Relaxed structures from a DFT study of interstitial H near the interface of pseudomorphic Si0.5Ge0.5 on Si(001)

They can include metastable forms and reference structures, such as a clean host or a free molecule. Learned potentials proposed many of the starting structures, and made any amorphous part.

A periodic cell (Ge60HSi180, charge -1), relaxed in r2SCAN:
241
Lattice="12.174 0 0 0 12.174 0 0 0 33.1968" pbc="T T T"
Ge 7.91 0.602 0.707
Si 11.592 1.821 0.691
Si 3.048 3.026 0.744
Si 6.676 4.267 0.688
Ge 10.347 5.474 0.683
Ge 1.835 6.672 0.728
Si 5.459 7.971 0.691
Ge 9.116 9.157 0.698
Ge 0.636 10.319 0.701
Si 4.274 11.575 0.734
Ge 0.027 0.018 2.118
Si 3.664 1.209 2.12
Ge 7.263 2.462 2.131
Ge 10.993 3.629 2.115
Si 2.416 4.819 2.128
Ge 6.065 6.119 2.051
Ge 9.782 7.324 2.136
Si 1.232 8.508 2.124
Si 4.894 9.766 2.108
Si 8.477 10.95 2.12
Si 1.873 0.612 3.513
Si 5.45 1.801 3.534
Si 0.627 4.258 3.533
Ge 4.235 5.477 3.513
Ge 7.885 6.739 3.516
Si 11.642 7.891 3.513
Ge 3.058 9.149 3.519
Si 6.684 10.372 3.52
Ge 10.309 11.543 3.492
Ge 9.136 3.05 3.554
Si 6.089 0.008 4.916
Ge 1.253 2.423 4.943
Si 0.05 6.091 4.881
Si 3.654 7.307 4.914
Si 7.289 8.569 4.899
Ge 10.993 9.704 4.908
Si 2.468 11.005 4.913
Ge 9.742 1.186 4.984
Ge 4.876 3.629 4.966
Ge 8.505 4.912 4.968
Si 7.861 0.639 6.338
Si 11.617 1.756 6.34
Ge 10.408 5.569 6.315
Ge 1.861 6.646 6.326
Ge 5.482 7.909 6.297
Ge 9.118 9.108 6.33
Ge 0.648 10.408 6.341
Si 4.267 11.604 6.285
Si 3.042 3.069 6.38
Si 6.708 4.231 6.367
H 9.375 3.13 6.569
Si 10.642 3.519 7.475
Si 7.265 2.425 7.742
Ge 1.201 8.51 7.737
Ge 4.85 9.781 7.704
Ge 8.541 11.004 7.726
Si 0.022 0.024 7.795
Ge 3.639 1.215 7.752
Si 2.403 4.827 7.781
Ge 6.07 6.051 7.761
Si 9.726 7.31 7.769
Ge 0.449 4.181 9.044
Si 5.469 1.865 9.139
Si 4.216 5.435 9.142
Si 7.922 6.687 9.123
Si 10.376 11.556 9.144
Si 1.811 0.63 9.178
Ge 9.083 2.997 9.176
Ge 11.534 7.898 9.2
Ge 3.03 9.153 9.179
Ge 6.697 10.371 9.154
Si 1.242 2.464 10.537
Si 4.82 3.639 10.533
Si 0.046 6.029 10.525
Si 2.402 11.002 10.537
Ge 6.1 0.068 10.574
Ge 9.742 1.166 10.596
Ge 8.508 4.885 10.556
Ge 3.652 7.258 10.576
Ge 7.313 8.494 10.56
Si 10.917 9.758 10.553
Si 3.032 3.046 11.945
Ge 10.388 5.505 11.943
Si 1.803 6.631 11.948
Ge 0.585 10.37 11.937
Si 7.924 0.607 12.02
Ge 11.624 1.808 11.972
Ge 6.647 4.229 11.96
Si 5.485 7.882 11.96
Si 9.123 9.184 11.955
Ge 4.213 11.604 11.953
Si 3.641 1.265 13.346
Ge 1.215 8.479 13.328
Ge 4.883 9.724 13.335
Si 7.326 2.426 13.373
Ge 10.955 3.656 13.401
Si 2.428 4.849 13.353
Ge 6.045 6.082 13.414
Ge 9.695 7.343 13.361
Si 8.549 10.972 13.362
Si 12.163 12.156 13.389
Ge 1.831 0.616 14.743
Ge 5.476 1.831 14.77
Si 9.097 3.065 14.77
Si 0.632 4.275 14.753
Si 4.201 5.454 14.79
Si 7.905 6.665 14.781
Ge 11.542 7.953 14.798
Ge 3.057 9.075 14.784
Ge 6.725 10.371 14.771
Si 10.354 11.558 14.751
Si 6.08 0.004 16.189
Ge 9.721 1.22 16.151
Ge 1.217 2.468 16.185
Si 4.859 3.671 16.17
Si 8.512 4.865 16.158
Ge 0.008 6.071 16.185
Si 3.647 7.251 16.193
Ge 7.312 8.489 16.189
Si 10.943 9.789 16.184
Ge 2.444 10.949 16.195
Si 6.688 4.27 17.529
Si 7.887 0.601 17.558
Si 11.552 1.833 17.567
Si 3.074 3.056 17.566
Si 10.319 5.459 17.551
Si 1.841 6.697 17.579
Si 5.451 7.889 17.562
Si 9.152 9.141 17.564
Si 0.581 10.357 17.565
Si 4.287 11.569 17.572
Si 12.166 0.01 18.923
Si 3.66 1.222 18.922
Si 7.294 2.442 18.903
Si 10.94 3.652 18.925
Si 2.443 4.869 18.932
Si 6.086 6.078 18.92
Si 9.745 7.301 18.91
Si 1.209 8.528 18.919
Si 4.867 9.729 18.919
Si 8.514 10.957 18.921
Si 1.826 0.614 20.276
Si 5.481 1.833 20.282
Si 9.116 3.042 20.279
Si 0.604 4.26 20.277
Si 4.266 5.476 20.291
Si 7.915 6.698 20.273
Si 11.565 7.905 20.281
Si 3.037 9.137 20.279
Si 6.693 10.339 20.281
Si 10.34 11.57 20.281
Si 6.086 -0.001 21.636
Si 9.73 1.219 21.643
Si 1.214 2.436 21.639
Si 8.519 4.873 21.638
Si 0.002 6.084 21.643
Si 3.652 7.309 21.64
Si 7.306 8.518 21.643
Si 10.952 9.738 21.636
Si 2.432 10.962 21.64
Si 4.871 3.652 21.65
Si 7.909 0.606 23.003
Si 11.561 1.828 22.999
Si 3.04 3.045 23.001
Si 6.697 4.264 23.005
Si 10.347 5.477 23
Si 1.827 6.697 23.001
Si 5.478 7.914 23.001
Si 9.131 9.129 23.002
Si 0.604 10.35 22.997
Si 4.26 11.569 22.998
Si 12.169 0.002 24.36
Si 3.65 1.219 24.36
Si 7.306 2.435 24.362
Si 10.956 3.653 24.363
Si 2.435 4.871 24.362
Si 6.087 6.089 24.365
Si 9.741 7.303 24.363
Si 1.215 8.524 24.359
Si 4.87 9.742 24.359
Si 8.52 10.955 24.363
Si 1.824 0.613 25.718
Si 5.477 1.827 25.719
Si 9.132 3.042 25.724
Si 0.608 4.266 25.722
Si 4.261 5.478 25.723
Si 7.915 6.695 25.724
Si 11.565 7.915 25.724
Si 3.043 9.133 25.717
Si 6.694 10.347 25.722
Si 10.345 11.566 25.724
Si 6.086 0.001 27.079
Si 9.741 1.218 27.088
Si 1.219 2.441 27.081
Si 4.872 3.651 27.082
Si 8.523 4.867 27.086
Si 0 6.091 27.087
Si 3.65 7.306 27.078
Si 7.305 8.521 27.083
Si 10.955 9.742 27.085
Si 2.435 10.961 27.076
Si 7.909 0.609 28.443
Si 11.571 1.83 28.444
Si 3.046 3.048 28.442
Si 6.697 4.254 28.446
Si 10.349 5.478 28.447
Si 1.828 6.702 28.445
Si 5.476 7.907 28.436
Si 9.128 9.133 28.446
Si 0.612 10.356 28.438
Si 4.26 11.568 28.438
Si 0.015 0.007 29.804
Si 3.653 1.221 29.8
Si 7.302 2.429 29.812
Si 10.962 3.652 29.809
Si 2.442 4.875 29.805
Si 6.08 6.08 29.8
Si 9.732 7.303 29.805
Si 1.218 8.534 29.8
Si 4.871 9.736 29.789
Si 8.522 10.962 29.806
Si 1.841 0.611 31.175
Si 5.467 1.829 31.173
Si 9.134 3.038 31.166
Si 0.623 4.257 31.165
Si 4.263 5.48 31.178
Si 7.899 6.691 31.161
Si 11.564 7.919 31.152
Si 3.05 9.137 31.157
Si 6.687 10.35 31.156
Si 10.358 11.577 31.154
Si 9.77 1.222 32.53
Si 1.239 2.437 32.543
Si 4.851 3.648 32.547
Si 8.489 4.856 32.515
Si 0.008 6.093 32.497
Si 3.665 7.323 32.524
Si 7.277 8.519 32.511
Si 10.96 9.75 32.501
Si 2.48 10.963 32.529
Si 6.064 12.166 32.521

A periodic cell (Ge60HSi180, charge -1), relaxed in r2SCAN:
241
Lattice="12.174 0 0 0 12.174 0 0 0 33.1968" pbc="T T T"
Ge 7.906 0.603 0.705
Si 11.587 1.828 0.685
Si 3.048 3.024 0.734
Si 6.673 4.271 0.687
Ge 10.343 5.477 0.684
Ge 1.831 6.676 0.725
Si 5.462 7.968 0.701
Ge 9.114 9.168 0.715
Ge 0.621 10.323 0.705
Si 4.263 11.573 0.732
Ge 0.023 0.033 2.119
Si 3.648 1.207 2.116
Ge 7.249 2.459 2.124
Ge 10.991 3.632 2.115
Si 2.423 4.819 2.112
Ge 6.071 6.115 2.067
Ge 9.782 7.324 2.143
Si 1.22 8.509 2.123
Si 4.891 9.768 2.107
Si 8.477 10.969 2.138
Si 1.86 0.62 3.525
Si 5.435 1.792 3.519
Ge 9.119 3.059 3.542
Si 0.639 4.257 3.514
Ge 4.228 5.476 3.512
Ge 7.896 6.734 3.538
Si 11.637 7.888 3.522
Ge 3.044 9.16 3.506
Si 6.679 10.368 3.523
Ge 10.316 11.575 3.513
Si 6.078 0.007 4.909
Ge 4.873 3.615 4.946
Si 0.043 6.062 4.87
Si 3.635 7.319 4.894
Si 7.285 8.571 4.907
Ge 10.996 9.718 4.901
Si 2.466 11.01 4.915
Ge 9.715 1.222 5.005
Ge 1.218 2.433 4.953
Ge 8.494 4.891 4.99
Si 7.838 0.632 6.346
Ge 10.423 5.499 6.331
Ge 1.843 6.667 6.313
Ge 5.441 7.948 6.279
Ge 9.126 9.129 6.319
Ge 0.644 10.423 6.341
Si 4.264 11.611 6.29
Si 11.568 1.828 6.388
Si 3.036 3.067 6.364
Si 6.673 4.244 6.375
Si 7.258 2.433 7.733
Si 10.964 3.638 7.732
Ge 5.976 6.082 7.714
Si 9.774 7.323 7.712
Ge 1.211 8.529 7.745
Ge 4.866 9.807 7.718
Ge 8.532 11 7.74
Si 0 0.042 7.79
Ge 3.651 1.231 7.75
Si 2.443 4.852 7.753
H 8.399 5.075 7.936
Si 8.023 6.343 8.856
Ge 9.125 3 9.107
Si 10.382 11.53 9.146
Si 1.816 0.622 9.163
Si 5.486 1.857 9.152
Ge 0.61 4.233 9.155
Si 4.208 5.456 9.163
Ge 11.535 7.915 9.189
Ge 3.046 9.157 9.18
Ge 6.726 10.302 9.19
Ge 7.383 8.309 10.449
Si 4.839 3.645 10.534
Si 2.403 10.999 10.537
Ge 6.118 0.038 10.564
Ge 9.743 1.158 10.553
Si 1.261 2.418 10.574
Ge 8.527 4.826 10.59
Si 0.027 6.074 10.562
Ge 3.666 7.277 10.601
Si 10.903 9.744 10.57
Si 5.544 7.896 11.928
Si 9.074 9.165 11.925
Ge 0.581 10.368 11.935
Ge 4.223 11.598 11.947
Si 7.936 0.606 12.008
Ge 11.602 1.799 11.971
Si 3.055 3.051 11.954
Ge 6.655 4.218 11.986
Ge 10.378 5.498 11.975
Si 1.816 6.643 11.965
Si 3.651 1.255 13.346
Ge 1.214 8.488 13.339
Ge 4.894 9.709 13.319
Si 8.56 10.962 13.345
Si 7.328 2.409 13.379
Ge 10.967 3.649 13.414
Si 2.434 4.851 13.359
Ge 6.048 6.096 13.406
Ge 9.688 7.362 13.361
Si 12.161 12.153 13.39
Ge 1.832 0.614 14.74
Si 10.351 11.554 14.749
Ge 5.48 1.822 14.777
Si 9.1 3.059 14.773
Si 0.643 4.269 14.761
Si 4.214 5.456 14.789
Si 7.907 6.664 14.78
Ge 11.538 7.953 14.8
Ge 3.069 9.076 14.78
Ge 6.731 10.374 14.757
Ge 9.726 1.215 16.153
Ge 1.226 2.463 16.191
Si 4.865 3.67 16.168
Si 8.515 4.864 16.157
Ge 0.01 6.07 16.184
Si 3.651 7.251 16.191
Ge 7.314 8.493 16.183
Si 10.944 9.789 16.186
Ge 2.445 10.946 16.193
Si 6.083 12.168 16.19
Si 6.692 4.268 17.529
Si 7.889 0.599 17.558
Si 11.555 1.831 17.569
Si 3.081 3.055 17.569
Si 10.322 5.457 17.55
Si 1.844 6.697 17.578
Si 5.455 7.891 17.56
Si 9.151 9.141 17.563
Si 0.583 10.356 17.566
Si 4.287 11.564 17.572
Si 12.168 0.008 18.925
Si 3.665 1.219 18.923
Si 7.296 2.441 18.903
Si 10.944 3.651 18.925
Si 2.445 4.868 18.932
Si 6.088 6.079 18.918
Si 9.746 7.3 18.909
Si 1.211 8.527 18.918
Si 4.868 9.727 18.92
Si 8.515 10.956 18.922
Si 1.829 0.614 20.277
Si 5.484 1.831 20.284
Si 9.118 3.041 20.279
Si 0.606 4.26 20.277
Si 4.268 5.477 20.29
Si 7.916 6.698 20.272
Si 11.566 7.905 20.279
Si 3.037 9.136 20.28
Si 6.694 10.338 20.281
Si 10.341 11.569 20.282
Si 9.731 1.219 21.643
Si 1.215 2.436 21.639
Si 4.872 3.652 21.65
Si 8.52 4.872 21.637
Si 0.003 6.084 21.643
Si 3.652 7.308 21.64
Si 7.306 8.517 21.642
Si 10.953 9.737 21.635
Si 2.433 10.961 21.64
Si 6.088 12.172 21.637
Si 7.91 0.606 23.004
Si 11.561 1.828 22.999
Si 3.04 3.045 23.002
Si 6.698 4.264 23.005
Si 10.347 5.477 23
Si 1.827 6.697 23.002
Si 5.478 7.914 23.001
Si 9.131 9.129 23.002
Si 0.605 10.35 22.997
Si 4.26 11.569 22.999
Si 12.169 0.001 24.36
Si 3.65 1.22 24.36
Si 7.305 2.435 24.363
Si 10.955 3.653 24.362
Si 2.434 4.871 24.363
Si 6.086 6.089 24.365
Si 9.74 7.303 24.363
Si 1.215 8.524 24.36
Si 4.869 9.742 24.359
Si 8.521 10.955 24.363
Si 1.823 0.613 25.719
Si 5.477 1.828 25.72
Si 9.131 3.042 25.724
Si 0.607 4.266 25.723
Si 4.26 5.479 25.723
Si 7.914 6.696 25.724
Si 11.564 7.916 25.724
Si 3.042 9.134 25.717
Si 6.693 10.347 25.722
Si 10.345 11.566 25.724
Si 6.084 0.001 27.079
Si 9.739 1.218 27.087
Si 1.217 2.441 27.082
Si 4.871 3.653 27.083
Si 8.521 4.868 27.085
Si 12.172 6.091 27.087
Si 3.648 7.307 27.078
Si 7.302 8.521 27.083
Si 10.953 9.742 27.086
Si 2.434 10.961 27.077
Si 7.908 0.61 28.442
Si 11.568 1.83 28.444
Si 3.044 3.049 28.443
Si 6.696 4.258 28.447
Si 10.346 5.479 28.447
Si 1.825 6.703 28.445
Si 5.474 7.909 28.438
Si 9.124 9.134 28.447
Si 0.61 10.355 28.439
Si 4.258 11.568 28.439
Si 0.011 0.006 29.804
Si 3.65 1.221 29.801
Si 7.3 2.43 29.81
Si 10.959 3.654 29.808
Si 2.44 4.878 29.804
Si 6.08 6.085 29.803
Si 9.729 7.305 29.806
Si 1.216 8.533 29.802
Si 4.867 9.737 29.792
Si 8.516 10.963 29.806
Si 1.836 0.61 31.175
Si 5.467 1.829 31.17
Si 9.13 3.041 31.165
Si 0.619 4.26 31.162
Si 4.26 5.482 31.177
Si 7.898 6.698 31.167
Si 11.559 7.922 31.154
Si 3.047 9.136 31.161
Si 6.683 10.351 31.159
Si 10.352 11.578 31.153
Si 9.765 1.224 32.527
Si 1.236 2.44 32.537
Si 4.851 3.649 32.542
Si 8.486 4.859 32.516
Si 0.004 6.095 32.495
Si 3.667 7.322 32.528
Si 7.277 8.527 32.522
Si 10.95 9.752 32.503
Si 2.47 10.961 32.532
Si 6.056 12.168 32.522

A periodic cell (Ge60HSi180, charge -1), relaxed in r2SCAN:
241
Lattice="12.174 0 0 0 12.174 0 0 0 33.1968" pbc="T T T"
Ge 7.908 0.586 0.7
Si 11.589 1.814 0.688
Si 3.052 3.019 0.732
Si 6.674 4.266 0.685
Ge 10.344 5.47 0.682
Ge 1.833 6.672 0.727
Si 5.461 7.965 0.696
Ge 9.116 9.16 0.715
Ge 0.627 10.317 0.707
Si 4.269 11.568 0.737
Ge 0.018 0.018 2.128
Si 3.655 1.208 2.119
Ge 7.249 2.444 2.111
Ge 10.994 3.624 2.11
Si 2.425 4.811 2.111
Ge 6.073 6.114 2.061
Ge 9.784 7.315 2.142
Si 1.226 8.505 2.127
Si 4.897 9.761 2.109
Si 8.48 10.959 2.142
Si 1.864 0.617 3.517
Si 5.447 1.79 3.527
Ge 9.121 3.027 3.524
Si 0.64 4.251 3.512
Ge 4.23 5.479 3.508
Ge 7.887 6.749 3.534
Si 11.635 7.901 3.519
Ge 3.055 9.151 3.512
Si 6.687 10.348 3.528
Ge 10.318 11.536 3.531
Si 0.041 6.07 4.849
Ge 1.219 2.425 4.948
Ge 4.869 3.622 4.95
Ge 8.486 4.872 4.935
Si 3.644 7.311 4.909
Si 7.338 8.581 4.935
Ge 10.939 9.673 4.946
Si 2.463 11.007 4.906
Si 6.085 12.167 4.906
Ge 9.726 1.202 4.998
Si 7.856 0.594 6.34
Ge 10.415 5.442 6.258
Ge 1.836 6.661 6.314
Ge 5.484 7.917 6.273
Ge 0.631 10.416 6.314
Si 4.265 11.596 6.28
Si 11.574 1.809 6.386
Si 3.036 3.058 6.362
Si 6.693 4.226 6.359
Ge 9.174 8.901 6.448
Ge 3.654 1.218 7.743
Si 7.263 2.407 7.714
Si 10.982 3.636 7.71
Si 2.455 4.847 7.748
Ge 6.063 6.067 7.747
Ge 1.22 8.546 7.727
Ge 4.867 9.781 7.701
Ge 8.575 10.93 7.686
Si 0.008 0.027 7.778
Si 9.846 6.932 8.015
H 10.281 5.669 8.906
Si 5.479 1.876 9.143
Ge 9.118 3.038 9.072
Ge 0.615 4.251 9.148
Si 4.236 5.448 9.147
Ge 6.718 10.392 9.136
Si 10.366 11.561 9.127
Si 1.814 0.624 9.155
Si 7.852 6.704 9.167
Ge 11.589 7.968 9.219
Ge 3.049 9.159 9.173
Ge 9.724 1.197 10.534
Si 4.826 3.647 10.538
Ge 8.473 4.872 10.528
Si 2.403 11.003 10.53
Ge 6.107 0.072 10.567
Si 1.256 2.426 10.56
Si 0.043 6.096 10.557
Ge 3.655 7.267 10.581
Ge 7.286 8.527 10.572
Si 10.919 9.795 10.561
Ge 10.36 5.502 11.918
Si 9.122 9.189 11.949
Ge 0.589 10.385 11.943
Ge 4.216 11.609 11.944
Si 7.932 0.627 12.002
Ge 11.592 1.815 11.956
Si 3.042 3.051 11.953
Ge 6.652 4.207 11.974
Si 1.822 6.63 11.974
Si 5.478 7.893 11.974
Si 3.644 1.262 13.347
Ge 1.217 8.49 13.331
Ge 4.874 9.734 13.342
Si 8.556 10.985 13.347
Si 7.32 2.416 13.386
Ge 10.951 3.67 13.392
Si 2.44 4.849 13.369
Ge 6.05 6.08 13.408
Ge 9.689 7.341 13.352
Si 12.156 12.172 13.385
Ge 1.824 0.628 14.741
Si 10.352 11.565 14.749
Ge 5.473 1.826 14.78
Si 9.099 3.068 14.768
Si 0.63 4.278 14.75
Si 4.214 5.455 14.797
Si 7.904 6.669 14.779
Ge 11.537 7.954 14.79
Ge 3.052 9.086 14.792
Ge 6.73 10.383 14.761
Si 6.077 0.001 16.194
Ge 9.721 1.224 16.151
Ge 1.216 2.475 16.188
Si 4.864 3.672 16.176
Si 8.512 4.869 16.157
Ge 0.007 6.075 16.181
Si 3.649 7.256 16.193
Ge 7.311 8.498 16.182
Si 10.939 9.79 16.178
Ge 2.434 10.959 16.197
Si 6.692 4.271 17.532
Si 10.319 5.462 17.549
Si 7.886 0.605 17.558
Si 11.551 1.835 17.569
Si 3.074 3.061 17.568
Si 1.84 6.7 17.577
Si 5.452 7.896 17.56
Si 9.15 9.145 17.561
Si 0.574 10.359 17.565
Si 4.281 11.57 17.573
Si 12.163 0.011 18.925
Si 3.659 1.225 18.922
Si 7.295 2.444 18.906
Si 10.94 3.655 18.924
Si 2.442 4.873 18.933
Si 6.086 6.083 18.918
Si 9.744 7.304 18.908
Si 1.207 8.53 18.917
Si 4.864 9.731 18.92
Si 8.513 10.959 18.92
Si 1.824 0.615 20.276
Si 5.48 1.835 20.283
Si 9.117 3.044 20.281
Si 0.603 4.262 20.277
Si 4.265 5.48 20.29
Si 7.914 6.701 20.271
Si 11.563 7.907 20.279
Si 3.034 9.137 20.279
Si 6.691 10.341 20.28
Si 10.337 11.572 20.283
Si 6.085 0 21.636
Si 9.729 1.22 21.644
Si 1.212 2.437 21.639
Si 4.87 3.655 21.649
Si 8.517 4.875 21.638
Si 0 6.086 21.643
Si 3.649 7.31 21.64
Si 7.304 8.52 21.642
Si 10.95 9.739 21.635
Si 2.43 10.963 21.64
Si 7.907 0.607 23.003
Si 11.56 1.828 23
Si 3.038 3.046 23.001
Si 6.696 4.265 23.005
Si 10.345 5.478 23
Si 1.825 6.697 23.001
Si 5.476 7.915 23.001
Si 9.129 9.129 23.002
Si 0.602 10.35 22.997
Si 4.258 11.569 22.998
Si 12.168 0.001 24.36
Si 3.649 1.22 24.36
Si 7.303 2.435 24.363
Si 10.954 3.654 24.363
Si 2.432 4.871 24.362
Si 6.084 6.09 24.364
Si 9.738 7.303 24.363
Si 1.213 8.524 24.359
Si 4.868 9.742 24.358
Si 8.519 10.955 24.363
Si 1.822 0.612 25.719
Si 5.476 1.827 25.72
Si 9.13 3.041 25.724
Si 0.606 4.265 25.723
Si 4.259 5.477 25.722
Si 7.913 6.694 25.724
Si 11.563 7.915 25.724
Si 3.041 9.132 25.717
Si 6.692 10.346 25.721
Si 10.344 11.565 25.723
Si 6.084 0 27.079
Si 9.739 1.216 27.087
Si 1.217 2.439 27.081
Si 4.87 3.651 27.083
Si 8.521 4.866 27.086
Si 12.172 6.09 27.087
Si 3.647 7.304 27.078
Si 7.302 8.52 27.083
Si 10.953 9.74 27.086
Si 2.433 10.959 27.076
Si 7.908 0.606 28.441
Si 11.568 1.827 28.444
Si 3.044 3.046 28.442
Si 6.696 4.255 28.447
Si 10.346 5.476 28.447
Si 1.825 6.7 28.446
Si 5.473 7.905 28.436
Si 9.125 9.131 28.447
Si 0.61 10.352 28.438
Si 4.258 11.565 28.438
Si 0.011 0.003 29.804
Si 3.651 1.218 29.8
Si 7.301 2.426 29.81
Si 10.96 3.65 29.809
Si 2.439 4.873 29.804
Si 6.08 6.081 29.802
Si 9.73 7.301 29.806
Si 1.216 8.531 29.803
Si 4.866 9.733 29.79
Si 8.518 10.96 29.807
Si 1.838 0.606 31.174
Si 5.469 1.824 31.17
Si 9.131 3.034 31.165
Si 0.621 4.254 31.164
Si 4.261 5.479 31.175
Si 7.899 6.694 31.166
Si 11.56 7.917 31.155
Si 3.048 9.134 31.162
Si 6.683 10.344 31.156
Si 10.355 11.571 31.154
Si 9.767 1.217 32.527
Si 1.237 2.433 32.539
Si 4.853 3.645 32.539
Si 8.488 4.853 32.513
Si 0.006 6.089 32.496
Si 3.667 7.318 32.526
Si 7.279 8.522 32.52
Si 10.954 9.746 32.507
Si 2.473 10.96 32.534
Si 6.057 12.159 32.519
